Relaxed point defects in BeSiCs2H6 (P3m1)

Each is one defect in a periodic cell, named by the atoms that it adds and removes. Nearby atoms may have rearranged, and its site needn't be the most stable one. Unless it was free, the lattice is the bulk crystal's, which may come from another functional.

One Si vacancy (Be6Cs12H36Si5), relaxed in r2SCAN:
59
Lattice="-8.8197 -5.0921 0 8.8197 -5.0921 0 0 0 14.158" pbc="T T T"
H -0.025 -8.787 0.524
Cs 2.873 -8.473 0.452
H 7.596 -5.766 0.518
Cs -0.043 -3.34 0.451
Cs -3.028 -8.432 0.568
Si 2.865 -5.079 2.26
Si -2.985 -5.028 2.259
H 2.839 -6.41 3.014
H -2.936 -6.337 3.05
H 8.77 -5.066 2.953
H 4.023 -4.466 3.05
H -1.847 -4.339 3.014
H -4.128 -4.396 3.06
H 1.746 -4.406 3.06
H 0.041 -0.027 3.697
Cs 5.797 -6.796 4.469
Cs -0.032 -6.705 4.469
Cs -5.701 -6.89 4.556
H -7.614 -5.784 6.338
H 0.012 -8.807 6.44
H -1.184 -0.693 6.443
H -1.732 -5.822 6.629
H 1.782 -5.765 6.556
H 4.18 -5.764 6.625
H -2.931 -3.745 6.555
H -4.125 -5.821 6.683
H 2.982 -3.692 6.686
Be -8.79 -5.105 6.793
Be -2.921 -5.11 6.999
Be 2.97 -5.091 7
Cs -5.851 -3.385 7.465
Cs 0.011 -3.417 7.469
Cs -2.902 -8.503 7.57
Si -8.744 -5.129 9.088
Si -2.91 -5.056 9.296
Si 2.93 -5.13 9.297
H -1.067 -9.56 9.843
H -7.604 -4.468 9.859
H 0.072 -1.355 9.86
H 1.779 -4.465 10.046
H -4.062 -4.391 10.045
H -2.931 -6.382 10.056
H 2.938 -6.445 10.073
H 4.069 -4.451 10.057
H -1.768 -4.407 10.073
Cs -5.901 -6.773 11.61
Cs -0.078 -7.014 11.815
Cs 6.039 -6.603 11.816
H -1.099 -9.544 12.749
H -7.92 -5.609 13.51
H 1.673 -5.754 13.778
H 4.07 -5.757 13.795
H -4.205 -5.737 13.776
H -1.796 -5.734 13.795
H -2.998 -3.659 13.777
H 2.869 -3.67 13.775
Be -0.327 -9.993 13.906
Be 2.871 -5.059 14.131
Be -3.001 -5.044 14.131
